Relaxed point defects in HfMg2TiO6 (R3)

Each is one defect in a periodic cell, named by the atoms that it adds and removes. Nearby atoms may have rearranged, and its site needn't be the most stable one. Unless it was free, the lattice is the bulk crystal's, which may come from another functional.

One O vacancy (Hf8Mg16O47Ti8), relaxed in r2SCAN+U:
79
Lattice="5.1811 8.974 0 5.1811 -8.974 0 0 5.9826 -9.2909" pbc="T T T"
Hf 5.188 -0.008 -8.979
Hf 2.619 4.486 -8.967
Hf 7.773 4.508 -8.971
Hf 5.182 8.984 -8.983
O 6.186 -1.591 -8.097
O 3.326 -0.038 -8.115
O 6.084 1.639 -8.122
O 3.568 2.887 -8.111
O 8.751 2.909 -8.111
O 0.768 4.438 -8.091
O 5.897 4.446 -8.116
O 3.493 6.141 -8.115
O 8.59 6.139 -8.09
O 6.135 7.396 -8.111
O 3.319 8.952 -8.121
O 6.082 10.612 -8.112
Ti 5.205 -3.006 -7.222
Ti 2.594 1.49 -7.199
Ti 7.772 1.522 -7.205
Ti 5.189 5.99 -7.204
Mg 5.174 2.997 -6.65
Mg 2.617 7.531 -6.691
Mg 7.787 7.469 -6.652
Mg 5.193 11.964 -6.639
O 4.466 -1.676 -5.819
O 7.015 0.214 -5.838
O 4.102 1.473 -5.83
O 1.864 2.798 -5.826
O 7.035 2.813 -5.838
O 4.391 4.698 -5.835
O 9.612 4.688 -5.825
O 6.678 5.964 -5.828
O 4.435 7.299 -5.83
O 7.009 9.167 -5.831
O 4.1 10.455 -5.83
Mg 5.198 -0.001 -5
Mg 2.59 4.46 -4.959
Mg 7.767 4.481 -5
Mg 5.185 8.974 -4.993
Hf 5.122 -2.981 -4.338
Hf 2.602 1.477 -4.329
Hf 7.782 1.492 -4.329
Hf 5.179 5.983 -4.334
O 6.153 -4.566 -3.495
O 3.284 -3.039 -3.475
O 6.103 -1.37 -3.51
O 3.568 -0.113 -3.465
O 8.745 -0.095 -3.464
O 0.732 1.458 -3.469
O 5.909 1.45 -3.474
O 3.484 3.126 -3.467
O 8.673 3.135 -3.471
O 6.145 4.383 -3.476
O 3.311 5.933 -3.478
O 6.068 7.625 -3.469
Ti 5.193 -5.971 -2.566
Ti 7.765 -1.501 -2.554
Ti 5.185 2.987 -2.561
Ti 2.571 -1.494 -2.544
Mg 5.177 -0.001 -2.011
Mg 2.597 4.493 -2.003
Mg 7.773 4.483 -2.001
Mg 5.175 8.979 -2.006
O 4.454 -4.67 -1.19
O 7.005 -2.784 -1.198
O 4.102 -1.52 -1.19
O 1.855 -0.186 -1.184
O 7.03 -0.184 -1.2
O 4.412 1.701 -1.193
O 9.598 1.701 -1.182
O 1.509 2.975 -1.196
O 6.688 2.969 -1.191
O 4.453 4.312 -1.194
O 7.008 6.186 -1.18
O 4.099 7.466 -1.177
Mg 5.194 -2.996 -0.351
Mg 2.595 1.496 -0.358
Mg 7.771 1.492 -0.34
Mg 5.187 5.99 -0.343
